Relaxed structures from a DFT study of these cases:
- Hf on Ga's site with added H near the interface of amorphous Al2O3 on amorphous InGa3Zn2O8
- Hf on Ga's site near the interface of amorphous Al2O3 on amorphous InGa3Zn2O8

They can include metastable forms and reference structures, such as a clean host or a free molecule. Learned potentials proposed many of the starting structures, and made any amorphous part.

A periodic cell (Al52Ga29HfIn10O158Zn20, net moment 1 μB), relaxed in r2SCAN:
270
Lattice="11 0 0 0 11 0 0 0 25.3497" pbc="T T T"
Ga 8.359 3.904 0.223
O 7.874 9.376 0.207
O 0.28 9.904 0.274
In 2.503 3.906 0.435
Zn 7.592 0.331 0.705
Zn 3.599 0.677 0.673
O 5.608 7.196 0.718
Ga 5.536 5.229 0.939
Ga 9.588 9.084 0.921
Ga 3.431 7.346 0.986
O 3.682 5.474 1.143
O 8.954 5.464 1.13
O 5.788 3.185 1.196
In 10.986 6.187 1.236
O 1.513 7.728 1.179
O 8.975 2.814 1.597
O 2.989 2.287 1.659
Zn 10.919 2.858 1.7
O 3.292 10.096 1.705
O 0.363 0.978 1.766
Zn 1.439 9.713 1.896
O 6.28 0.334 2.149
O 8.995 10.552 2.118
O 0.804 4.456 2.294
O 9.874 7.789 2.318
Ga 6.043 2.074 2.597
O 6.019 5.496 2.769
Zn 8.31 6.39 2.752
O 3.934 7.825 2.756
O 7.268 7.997 3.062
Ga 10.288 0.367 3.17
Zn 8.701 3.645 3.279
Ga 5.632 7.278 3.272
Ga 2.821 1.994 3.437
Ga 3.858 9.856 3.426
In 7.301 10.009 3.454
O 0.387 9.822 3.601
O 4.65 2.513 3.839
O 0.977 6.715 3.838
O 7.279 2.422 3.93
Zn 4.788 4.544 3.863
Ga 10.727 8.057 3.949
Ga 1.282 4.813 4.047
O 2.86 0.327 4.112
O 10.011 1.881 4.255
O 8.741 5.228 4.283
Zn 2.821 7.132 4.302
O 5.429 9.793 4.372
O 1.758 2.944 4.55
O 3.131 5.203 4.649
O 8.706 10.678 4.895
O 2.977 8.902 5.033
O 5.186 7.229 5.107
Zn 1.618 10.317 5.129
Ga 8.328 1.516 5.208
Ga 5.505 2.418 5.534
O 5.921 4.23 5.582
O 10.076 7.985 5.639
Zn 10.706 2.931 5.841
O 0.544 4.711 5.795
Ga 4.668 8.861 5.936
O 6.679 1.129 6.112
In 7.842 4.973 6.189
Zn 4.852 5.834 6.317
O 8.77 2.864 6.494
In 2.464 3.84 6.482
Zn 10.758 6.312 6.589
O 4.05 2.394 6.697
In 9.158 9.565 6.672
O 0.595 10.276 6.718
O 4.593 10.43 6.998
O 7.118 9.13 7.157
O 0.955 2.489 7.425
Ga 6.38 10.798 7.398
O 9.211 5.722 7.495
O 1.326 7.03 7.518
O 6.357 5.987 7.573
Zn 1.509 0.635 7.707
O 3.704 5.061 7.69
O 4.271 8.021 7.735
Ga 0.87 8.74 7.81
O 8.788 0.231 8.066
Ga 4.436 1.859 8.405
In 8.035 2.223 8.483
Zn 2.951 6.709 8.539
O 10.125 8.88 8.506
O 6.121 1.143 8.711
In 6.259 7.797 8.694
Ga 3.9 9.743 8.653
Ga 5.444 4.776 8.823
O 3.126 0.68 8.854
O 2.096 9.379 8.977
O 7.116 3.992 9.084
Ga 0.351 2.734 9.193
Zn 8.774 5.149 9.263
O 9.646 3.238 9.556
O 4.468 3.251 9.614
O 5.52 9.646 9.63
O 0.24 0.849 9.659
Ga 9.573 10.915 9.768
O 1.607 3.933 9.855
O 4.912 6.258 9.869
Ga 9.527 7.905 9.946
O 7.814 7.244 9.975
Zn 1.89 10.971 10.313
O 10.155 6.25 10.361
Zn 6.298 0.221 10.566
O 8.209 1.004 10.567
Ga 3.061 3.207 10.782
O 2.336 6.876 10.85
O 9.781 9.472 11.02
In 0.754 5.359 11.227
O 3.018 9.809 11.345
O 2.406 1.653 11.502
In 9.147 2.599 11.675
Hf 4.252 6.343 11.73
Zn 7.819 6.329 11.765
Ga 2.149 8.401 12.025
O 5.31 1.033 12.06
O 10.976 3.534 12.108
O 3.551 4.482 12.068
O 8.186 4.483 12.148
O 6.009 6.977 12.416
Zn 3.664 0.184 12.536
O 10.264 1.027 12.829
Ga 1.042 1.489 12.799
Ga 9.814 9.131 12.872
O 8.475 7.84 12.995
O 0.579 8.323 13.036
O 3.443 7.6 13.134
O 0.75 5.63 13.336
Ga 6.189 1.857 13.411
O 1.952 0.003 13.521
O 8.03 2.123 13.638
Ga 6.735 8.269 13.584
O 5.984 3.677 13.67
Zn 4.092 4.021 13.839
Al 7.83 4.094 13.835
O 6.564 10.061 13.807
Al 0.174 4.051 13.876
O 1.386 2.748 14.044
Al 0.723 7.057 14.319
O 9.697 10.019 14.478
Ga 9.434 0.938 14.597
O 9.537 4.048 14.605
O 7.485 5.613 14.793
O 4.192 5.71 14.991
Al 3.742 7.552 14.951
O 5.516 1.374 15.136
O 5.775 7.621 15.123
O 3.415 9.356 15.184
Al 2.034 10.481 15.177
Al 6.474 10.857 15.348
O 2.089 6.842 15.36
O 10.343 7.277 15.351
O 3.309 3.426 15.556
Al 5.87 5.791 15.628
Al 8.781 6.491 15.725
Al 1.492 2.506 15.83
O 0.846 4.298 15.843
O 8.068 0.388 15.933
O 10.555 1.919 15.887
Al 2.535 5.141 15.868
Al 9.975 8.995 15.98
O 2.322 0.959 16.076
O 8.288 8.211 16.105
O 0.705 9.66 16.06
Al 4.819 2.693 16.205
Al 9.83 3.574 16.388
O 5.835 4.134 16.492
O 5.781 9.808 16.559
Al 6.631 8.216 16.764
Al 4.115 9.394 16.828
O 9.026 5.195 16.939
O 8.136 2.886 16.965
O 4.081 7.655 17.018
O 6.715 6.373 17.194
Al 7.357 4.439 17.377
Al 8.026 1.226 17.497
O 2.646 5.298 17.615
O 4.376 1.949 17.695
O 2.94 10.219 17.712
O 1.616 2.591 17.78
Al 1.193 9.64 17.795
Al 2.745 1.046 17.946
O 10.256 9.135 18.112
O 10.394 3.491 18.195
Al 2.911 6.974 18.154
O 1.466 7.971 18.249
O 6.605 0.626 18.35
Al 1.274 4.348 18.37
O 9.437 0.844 18.492
Al 10.994 1.828 18.546
O 6.927 8.538 18.492
O 0.961 0.24 18.589
O 0.205 5.746 18.59
Al 9.546 5.072 18.959
Al 7.328 6.836 18.954
Al 10.825 7.449 18.969
O 7.59 4.79 19.098
O 9.075 6.876 19.094
Al 5.209 1.562 19.241
Al 6.457 10.064 19.416
Al 9.543 10.276 19.352
O 4.784 9.365 19.62
O 3.455 0.961 19.704
O 3.537 6.803 19.774
O 6.049 2.91 20.144
O 1.969 4.259 20.083
O 6.033 6.443 20.104
O 8.052 10.117 20.232
O 0.55 1.925 20.256
Al 1.074 0.176 20.483
Al 6.221 4.7 20.539
O 5.778 0.459 20.637
Al 4.982 7.844 20.621
O 2.174 9.751 20.589
O 9.874 4.709 20.678
O 0.262 7.505 20.688
Al 3.854 10.474 20.684
Al 3.027 5.508 20.835
O 10.528 10.345 20.778
Al 1.393 3.042 21.262
O 4.45 4.604 21.392
Al 6.657 1.806 21.497
Al 1.805 8.166 21.538
Al 0.128 5.834 21.552
O 6.334 8.63 21.559
O 1.886 6.268 21.938
O 3.678 8.22 21.873
Al 7.7 9.593 21.893
O 8.338 2.355 21.961
O 7.268 4.886 22.032
Al 8.951 4.217 22.142
O 1.095 0.427 22.276
O 2.77 2.46 22.266
O 0.501 3.999 22.403
O 3.992 10.931 22.489
Al 10.711 10.196 22.598
Al 4.212 3.404 22.675
O 9.183 9.068 22.718
O 7.188 0.127 22.839
O 5.703 2.468 22.847
O 9.852 6.036 22.774
O 0.903 8.848 23.036
Al 2.568 0.833 23.054
Al 6.65 5.777 23.442
O 5.076 6.401 23.41
Al 8.541 1.395 23.465
Al 4.289 7.923 23.475
Al 5.459 10.815 23.524
Al 9.319 7.483 23.551
O 10.028 0.49 23.878
O 9.318 3.747 23.932
O 7.647 7.126 24.032
Al 0.083 3.971 24.078
O 5.469 9.149 24.127
O 4.103 3.506 24.432
O 2.96 8.03 24.625
O 2.15 0.558 24.703
Al 5.755 2.601 24.768
O 6.693 4.589 24.819
Al 1.131 8.402 24.779
O 5.162 0.875 24.892
O 7.578 1.925 24.863
O 0.969 5.179 24.985
O 10.343 7.71 24.983
O 0.555 2.602 25.09
Al 6.654 8.208 25.069
Al 0.446 0.759 25.243

A periodic cell (Al52Ga29HfIn10O158Zn20, net moment 1 μB), relaxed in r2SCAN:
270
Lattice="11 0 0 0 11 0 0 0 25.3497" pbc="T T T"
Ga 8.359 3.907 0.232
O 7.863 9.378 0.211
O 0.283 9.901 0.275
In 2.507 3.892 0.449
Zn 7.569 0.342 0.726
Zn 3.612 0.647 0.688
O 5.588 7.181 0.709
Ga 9.58 9.083 0.919
Ga 5.528 5.224 0.984
Ga 3.438 7.338 1.017
O 8.946 5.461 1.15
O 5.782 3.188 1.212
O 3.672 5.462 1.162
O 1.511 7.72 1.194
In 10.983 6.181 1.255
O 8.967 2.81 1.604
O 2.996 2.264 1.668
Zn 10.909 2.859 1.694
O 3.3 10.056 1.713
O 0.357 0.978 1.76
Zn 1.439 9.688 1.902
O 8.971 10.546 2.124
O 6.254 0.345 2.175
O 0.799 4.444 2.307
O 9.847 7.786 2.31
Ga 6.002 2.087 2.632
O 5.976 5.493 2.825
Zn 8.287 6.377 2.769
O 3.917 7.787 2.813
Ga 10.275 0.363 3.149
O 7.236 7.973 3.096
Zn 8.685 3.623 3.295
Ga 5.607 7.264 3.389
Ga 3.845 9.817 3.449
Ga 2.798 1.99 3.45
In 7.269 9.993 3.458
O 0.36 9.81 3.587
O 0.921 6.695 3.849
O 4.613 2.53 3.88
Zn 4.742 4.569 3.948
O 7.239 2.438 3.959
Ga 10.681 8.052 3.951
O 2.858 0.311 4.104
Ga 1.245 4.787 4.077
O 9.95 1.849 4.244
O 8.696 5.209 4.303
Zn 2.751 7.119 4.366
O 5.41 9.729 4.402
O 1.719 2.923 4.564
O 3.071 5.198 4.721
O 8.624 10.661 4.932
O 2.955 8.888 5.069
Zn 1.594 10.317 5.102
Ga 8.26 1.493 5.222
O 5.167 7.184 5.22
Ga 5.427 2.422 5.593
O 9.983 7.965 5.617
O 5.849 4.236 5.671
Zn 10.689 2.85 5.801
O 0.47 4.665 5.814
Ga 4.639 8.825 6.001
O 6.604 1.124 6.149
In 7.785 4.939 6.205
O 8.726 2.83 6.508
Zn 4.771 5.841 6.486
In 2.384 3.858 6.569
Zn 10.677 6.287 6.574
In 9.048 9.514 6.683
O 0.537 10.289 6.658
O 3.972 2.393 6.756
O 4.513 10.384 7.049
O 7.003 9.089 7.166
O 0.886 2.364 7.365
O 1.305 7.036 7.354
Ga 6.306 10.771 7.431
O 9.129 5.718 7.514
Zn 1.592 0.555 7.644
O 6.275 5.951 7.746
Ga 0.826 8.726 7.694
O 3.598 5.073 7.826
O 4.204 7.957 7.878
O 8.691 0.167 8.106
O 10.104 8.828 8.444
Ga 4.389 1.841 8.459
In 7.949 2.177 8.469
O 6.063 1.112 8.745
Zn 2.751 6.697 8.675
Ga 3.838 9.703 8.727
In 6.198 7.789 8.799
O 3.078 0.676 8.912
O 1.999 9.439 8.877
Ga 5.4 4.743 8.986
Ga 0.225 2.617 9.1
O 7.073 3.925 9.184
Zn 8.742 5.066 9.272
O 9.555 3.161 9.555
O 0.127 0.823 9.748
O 4.404 3.21 9.688
O 1.428 3.877 9.668
O 5.466 9.64 9.678
Ga 9.487 10.879 9.803
Ga 9.589 7.881 9.912
O 7.812 7.457 10.033
O 4.969 6.012 10.269
Zn 1.755 10.892 10.303
O 10.051 6.177 10.384
O 1.994 6.914 10.531
Zn 6.247 0.177 10.632
O 8.139 0.945 10.629
Ga 2.857 3.219 10.648
O 9.894 9.452 11.012
In 0.761 5.306 11.185
O 2.932 9.752 11.31
O 2.297 1.656 11.46
In 9.028 2.601 11.663
Zn 8.001 6.463 11.726
Ga 2.246 8.177 11.848
O 5.17 1.022 12.026
O 2.851 4.553 11.95
O 10.975 3.395 12.136
O 8.308 4.625 12.115
Hf 4.631 5.822 12.178
Zn 3.515 0.177 12.457
O 6.221 6.917 12.563
Ga 0.881 1.566 12.697
Ga 9.973 9.13 12.872
O 10.089 1.103 12.984
O 5.157 3.92 13.046
O 3.521 7.36 12.981
O 0.708 8.31 13.027
O 8.63 7.872 13.056
Ga 5.895 2.215 13.176
O 0.558 5.637 13.3
O 1.794 0.077 13.474
O 7.662 2.518 13.461
Zn 3.273 3.538 13.58
Ga 6.88 8.319 13.592
O 6.664 10.103 13.688
Al 8.1 4.229 13.79
Al 0.212 4.042 13.886
O 1.48 2.741 14.021
Al 0.703 7.044 14.291
O 9.837 9.962 14.54
O 9.618 3.921 14.633
Ga 9.633 0.812 14.766
O 7.547 5.597 14.78
Al 3.746 7.539 14.826
O 5.491 1.548 14.96
O 4.239 5.758 14.968
O 3.414 9.356 15.03
Al 6.482 0.015 15.146
O 5.847 7.674 15.099
Al 2.023 10.5 15.093
O 2.111 6.838 15.274
O 10.39 7.249 15.426
O 3.292 3.465 15.577
Al 5.9 5.843 15.588
O 8.077 0.514 15.824
O 0.885 4.301 15.809
Al 2.618 5.189 15.848
Al 8.781 6.542 15.794
Al 1.564 2.523 15.871
O 2.393 0.959 16.029
O 10.678 1.895 15.978
Al 4.834 2.761 16.143
O 8.337 8.271 16.103
Al 10.076 8.953 16.051
O 0.793 9.66 16.081
Al 9.895 3.574 16.425
O 5.907 4.158 16.386
O 5.815 9.932 16.391
Al 6.654 8.32 16.69
Al 4.16 9.447 16.659
O 9.077 5.189 16.925
O 8.199 2.897 16.993
O 4.124 7.725 16.971
O 6.799 6.409 17.13
Al 7.398 4.45 17.341
Al 8.056 1.231 17.471
O 4.456 1.986 17.642
O 2.685 5.348 17.599
O 3.049 10.235 17.665
O 1.692 2.605 17.776
Al 1.313 9.658 17.793
Al 2.832 1.058 17.915
Al 2.994 7.026 18.142
O 10.299 9.133 18.084
O 10.463 3.499 18.201
O 6.648 0.629 18.322
O 1.526 7.989 18.253
O 9.482 0.816 18.441
Al 1.323 4.376 18.368
O 6.919 8.593 18.423
Al 0.052 1.819 18.511
O 1.038 0.246 18.572
O 0.232 5.763 18.575
Al 9.568 5.098 18.949
Al 7.346 6.884 18.899
O 9.098 6.91 19.046
Al 10.872 7.465 18.953
O 7.613 4.819 19.061
Al 5.269 1.594 19.209
Al 9.566 10.26 19.334
Al 6.481 10.094 19.4
O 3.535 0.983 19.659
O 4.835 9.381 19.67
O 3.581 6.821 19.772
O 6.089 2.946 20.121
O 1.993 4.274 20.078
O 6.073 6.48 20.07
O 0.583 1.927 20.233
O 8.076 10.084 20.217
Al 1.093 0.183 20.478
Al 6.256 4.737 20.522
O 5.842 0.498 20.618
O 2.213 9.776 20.575
O 9.886 4.737 20.665
O 0.287 7.528 20.674
Al 5.016 7.86 20.654
Al 3.891 10.51 20.674
Al 3.052 5.526 20.827
O 10.552 10.348 20.759
Al 1.402 3.055 21.253
O 4.475 4.619 21.376
Al 6.679 1.853 21.49
Al 0.14 5.858 21.543
Al 1.832 8.182 21.539
O 6.365 8.608 21.611
O 1.899 6.274 21.925
O 3.688 8.221 21.89
Al 7.72 9.593 21.896
O 8.359 2.366 21.972
O 7.288 4.904 22.028
Al 8.979 4.245 22.151
O 1.115 0.433 22.268
O 2.783 2.474 22.252
O 0.491 3.998 22.396
O 4.022 10.959 22.474
Al 10.73 10.2 22.595
Al 4.225 3.423 22.67
O 9.206 9.07 22.714
O 7.207 0.117 22.849
O 5.718 2.49 22.842
O 9.861 6.054 22.758
O 0.924 8.855 23.035
Al 2.587 0.847 23.053
O 5.082 6.394 23.39
Al 8.541 1.38 23.469
Al 6.655 5.772 23.454
Al 4.288 7.91 23.496
Al 5.476 10.811 23.529
Al 9.32 7.487 23.556
O 10.042 0.489 23.868
O 9.326 3.782 23.945
O 7.652 7.121 24.049
Al 0.093 3.971 24.082
O 5.457 9.149 24.145
O 4.101 3.502 24.428
O 2.958 8.008 24.641
O 2.166 0.554 24.7
Al 5.758 2.612 24.775
O 6.686 4.583 24.831
Al 1.135 8.392 24.785
O 5.17 0.879 24.892
O 7.584 1.927 24.865
O 0.972 5.174 24.997
O 10.349 7.707 24.982
O 0.563 2.596 25.085
Al 6.646 8.202 25.08
Al 0.458 0.753 25.241

A periodic cell (Al52Ga29HfIn10O158Zn20, charge +1), relaxed in r2SCAN:
270
Lattice="11 0 0 0 11 0 0 0 25.3497" pbc="T T T"
Ga 8.351 3.889 0.225
O 7.857 9.369 0.219
O 0.271 9.898 0.28
In 2.5 3.896 0.432
Zn 7.551 0.314 0.701
Zn 3.595 0.67 0.675
O 5.601 7.193 0.733
Ga 5.53 5.22 0.945
Ga 9.576 9.078 0.921
Ga 3.426 7.334 0.986
O 8.944 5.447 1.148
O 3.675 5.464 1.15
O 5.785 3.176 1.202
In 10.974 6.18 1.241
O 1.506 7.718 1.184
O 8.974 2.804 1.603
O 2.985 2.282 1.667
Zn 10.917 2.857 1.691
O 3.292 10.096 1.721
O 0.366 0.978 1.758
Zn 1.444 9.694 1.885
O 8.981 10.54 2.132
O 6.268 0.324 2.176
O 0.788 4.449 2.313
O 9.861 7.782 2.322
Ga 6.038 2.07 2.605
O 6.011 5.486 2.778
Zn 8.299 6.388 2.757
O 3.919 7.813 2.763
Ga 10.292 0.363 3.143
O 7.257 7.983 3.089
Zn 8.682 3.665 3.259
Ga 5.617 7.267 3.274
Ga 2.818 1.985 3.441
Ga 3.863 9.846 3.437
In 7.294 9.994 3.467
O 0.38 9.815 3.588
O 4.644 2.514 3.849
O 7.282 2.427 3.928
Zn 4.782 4.547 3.882
O 0.951 6.7 3.864
Ga 10.713 8.056 3.949
O 2.878 0.325 4.133
Ga 1.268 4.795 4.062
O 10.02 1.84 4.262
O 8.735 5.223 4.294
Zn 2.8 7.113 4.306
O 5.425 9.762 4.401
O 1.755 2.921 4.571
O 3.115 5.183 4.664
O 8.671 10.661 4.931
O 2.959 8.886 5.032
O 5.157 7.198 5.112
Zn 1.604 10.303 5.094
Ga 8.327 1.506 5.189
Ga 5.489 2.416 5.54
O 5.911 4.217 5.603
O 10.072 8.014 5.642
Zn 10.729 2.89 5.831
O 0.545 4.682 5.818
Ga 4.629 8.812 5.947
O 6.665 1.124 6.097
In 7.841 4.95 6.198
Zn 4.847 5.833 6.36
O 8.786 2.835 6.482
In 2.473 3.844 6.492
Zn 10.76 6.317 6.568
O 4.044 2.372 6.725
In 9.166 9.573 6.7
O 0.647 10.314 6.719
O 4.555 10.389 7.005
O 7.139 9.146 7.211
Ga 6.336 10.783 7.345
O 0.983 2.441 7.424
O 1.367 7.069 7.373
O 9.227 5.705 7.474
Zn 1.692 0.637 7.611
O 6.382 5.978 7.566
O 3.708 5.047 7.722
O 4.286 7.968 7.769
Ga 0.902 8.751 7.767
O 8.902 0.239 8.081
Ga 4.479 1.873 8.438
In 8.08 2.187 8.462
O 10.174 8.868 8.503
Zn 2.86 6.654 8.571
O 6.154 1.114 8.684
In 6.287 7.766 8.725
Ga 3.932 9.681 8.677
O 3.169 0.693 8.886
Ga 5.506 4.776 8.855
O 2.121 9.388 8.948
O 7.172 3.959 9.022
Ga 0.383 2.666 9.192
Zn 8.825 5.132 9.254
O 9.683 3.204 9.54
O 4.529 3.255 9.646
O 5.538 9.624 9.659
O 0.267 0.844 9.783
O 1.634 3.851 9.843
Ga 9.619 10.901 9.794
Ga 9.592 7.879 9.946
O 5.144 6.219 9.959
O 7.878 7.235 9.965
O 10.239 6.218 10.269
Zn 1.896 10.912 10.26
Zn 6.372 0.199 10.532
O 2.426 6.641 10.53
O 8.244 0.991 10.558
Ga 3.108 3.25 10.796
O 9.794 9.452 11.018
In 0.82 5.354 11.178
O 3.089 9.851 11.332
O 2.486 1.678 11.556
Hf 4.111 6.461 11.647
In 9.161 2.608 11.659
Zn 7.672 6.357 11.749
O 5.439 1.131 11.986
O 0.027 3.473 12.093
O 8.216 4.525 12.111
O 3.545 4.553 12.07
Zn 3.786 0.334 12.353
O 5.917 7.088 12.396
Ga 1.015 1.525 12.718
Ga 2.19 9.067 12.68
O 10.28 0.972 12.802
Ga 9.766 9.139 12.883
O 8.424 7.869 12.983
O 0.537 8.354 13.086
O 3.34 7.689 13.155
O 0.742 5.619 13.279
Ga 6.247 1.885 13.418
O 1.961 10.839 13.503
O 8.082 2.138 13.609
Ga 6.684 8.315 13.568
O 6.036 3.702 13.655
Zn 4.162 4.091 13.814
Al 7.862 4.144 13.806
O 6.523 10.11 13.797
Al 0.2 4.039 13.871
O 1.38 2.683 14.037
Al 0.707 7.024 14.296
O 9.676 10.033 14.487
Ga 9.437 0.944 14.595
O 9.549 4.061 14.584
O 7.494 5.647 14.772
O 4.204 5.74 14.984
Al 3.737 7.551 14.981
O 5.511 1.405 15.112
O 5.775 7.651 15.134
O 3.407 9.356 15.204
O 2.075 6.832 15.346
O 10.339 7.276 15.342
Al 2.048 10.5 15.259
Al 6.452 10.88 15.353
O 3.321 3.452 15.513
Al 5.884 5.82 15.621
Al 8.776 6.508 15.732
Al 1.484 2.524 15.822
O 0.859 4.305 15.774
O 8.047 0.413 15.923
O 10.546 1.929 15.878
Al 2.542 5.14 15.853
Al 9.978 8.998 15.973
O 2.345 1.003 16.052
O 8.3 8.231 16.118
O 0.691 9.687 16.078
Al 4.812 2.719 16.192
Al 9.805 3.575 16.377
O 5.835 4.158 16.475
O 5.772 9.822 16.564
Al 6.646 8.239 16.768
O 9.019 5.197 16.929
Al 4.119 9.387 16.867
O 8.123 2.892 16.962
O 4.058 7.649 17.017
O 6.725 6.391 17.186
Al 7.349 4.447 17.376
Al 8.015 1.232 17.498
O 2.631 5.291 17.602
O 4.377 1.97 17.683
O 2.909 10.243 17.673
O 1.609 2.606 17.766
Al 1.169 9.647 17.82
Al 2.743 1.072 17.947
O 10.258 9.143 18.131
O 10.391 3.5 18.181
Al 2.891 6.963 18.155
O 1.46 7.976 18.252
O 6.598 0.63 18.355
Al 1.273 4.352 18.388
O 9.431 0.852 18.486
Al 10.983 1.838 18.547
O 6.922 8.546 18.499
O 0.956 0.258 18.591
O 0.202 5.75 18.595
Al 9.541 5.075 18.96
Al 7.323 6.841 18.957
Al 10.817 7.453 18.977
O 7.583 4.796 19.096
O 9.07 6.878 19.091
Al 5.208 1.57 19.233
Al 6.446 10.062 19.437
Al 9.535 10.289 19.356
O 4.755 9.373 19.585
O 3.453 0.972 19.69
O 3.529 6.798 19.768
O 6.046 2.911 20.147
O 1.971 4.261 20.09
O 6.026 6.448 20.105
O 8.049 10.14 20.236
O 0.543 1.939 20.255
Al 1.064 0.188 20.488
Al 6.215 4.703 20.541
O 5.759 0.458 20.637
Al 4.964 7.851 20.599
O 2.167 9.764 20.586
O 9.87 4.709 20.678
O 0.255 7.509 20.694
Al 3.851 10.488 20.677
Al 3.025 5.512 20.846
O 10.522 10.353 20.781
Al 1.389 3.046 21.269
O 4.448 4.607 21.4
Al 6.651 1.804 21.499
Al 1.797 8.172 21.537
O 6.317 8.668 21.513
Al 0.122 5.836 21.557
O 1.881 6.274 21.942
O 3.671 8.22 21.865
Al 7.695 9.601 21.891
O 8.331 2.355 21.965
O 7.262 4.886 22.035
Al 8.945 4.216 22.143
O 1.084 0.435 22.281
O 2.765 2.459 22.27
O 0.498 4.005 22.407
O 3.984 10.932 22.489
Al 10.703 10.198 22.599
Al 4.208 3.4 22.677
O 9.173 9.067 22.719
O 7.181 0.129 22.841
O 9.845 6.033 22.779
O 5.697 2.46 22.852
O 0.895 8.852 23.038
Al 2.56 0.832 23.056
Al 6.641 5.771 23.447
O 5.071 6.403 23.421
Al 8.536 1.396 23.47
Al 4.274 7.92 23.471
Al 5.452 10.812 23.52
Al 9.31 7.481 23.55
O 10.021 0.487 23.884
O 9.313 3.742 23.937
O 7.637 7.123 24.032
Al 0.077 3.972 24.081
O 5.463 9.142 24.117
O 4.099 3.495 24.437
O 2.951 8.027 24.629
O 2.148 0.549 24.707
Al 5.749 2.592 24.772
O 6.686 4.585 24.827
Al 1.12 8.395 24.779
O 5.168 0.861 24.904
O 7.574 1.922 24.872
O 0.961 5.174 24.998
O 10.331 7.705 24.987
O 0.557 2.6 25.087
Al 6.639 8.2 25.067
Al 0.441 0.753 25.237
